Relaxed crystal structures

Sc5HfN6 (C2/m), relaxed in r2SCAN:
{"group": "C2/m", "cell": {"a": 13.856, "b": 3.182, "c": 6.366, "beta": 103.27}, "sites": [["Sc", "2a", 0, 0, 0], ["Sc", "4i", 0.3316, 0, 0.6681], ["Sc", "4i", 0.332, 0, 0.1636], ["Hf", "2c", 0, 0, 0.5], ["N", "4i", 0.1646, 0, 0.5821], ["N", "4i", 0.5001, 0, 0.2552], ["N", "4i", 0.1665, 0, 0.0836]]}

ScH (Fm-3m), relaxed in r2SCAN:
{"group": "Fm-3m", "cell": {"a": 4.536}, "sites": [["Sc", "4a", 0, 0, 0], ["H", "4b", 0.5, 0.5, 0.5]]}

Sc5HfN4 (C2/m), relaxed in PBEsol:
{"group": "C2/m", "cell": {"a": 13.803, "b": 3.179, "c": 6.407, "beta": 103.42}, "sites": [["Sc", "2a", 0, 0, 0], ["Sc", "4i", 0.3329, 0, 0.6509], ["Sc", "4i", 0.3372, 0, 0.1835], ["Hf", "2c", 0, 0, 0.5], ["N", "4i", 0.1671, 0, 0.5866], ["N", "4i", 0.4998, 0, 0.2505]]}

Sc2C (R-3m), relaxed in r2SCAN:
{"group": "R-3m", "cell": {"a": 3.333, "c": 16.595}, "sites": [["C", "3a", 0, 0, 0], ["Sc", "6c", 0, 0, 0.2593]]}

Sc5HfO2N4 (C2/m), relaxed in r2SCAN:
{"group": "C2/m", "cell": {"a": 13.813, "b": 3.166, "c": 6.347, "beta": 103.22}, "sites": [["Sc", "2a", 0, 0, 0], ["Sc", "4i", 0.333, 0, 0.6583], ["Sc", "4i", 0.336, 0, 0.1769], ["Hf", "2c", 0, 0, 0.5], ["N", "4i", 0.1673, 0, 0.5862], ["N", "4i", 0.4998, 0, 0.2479], ["O", "4i", 0.1681, 0, 0.0806]]}
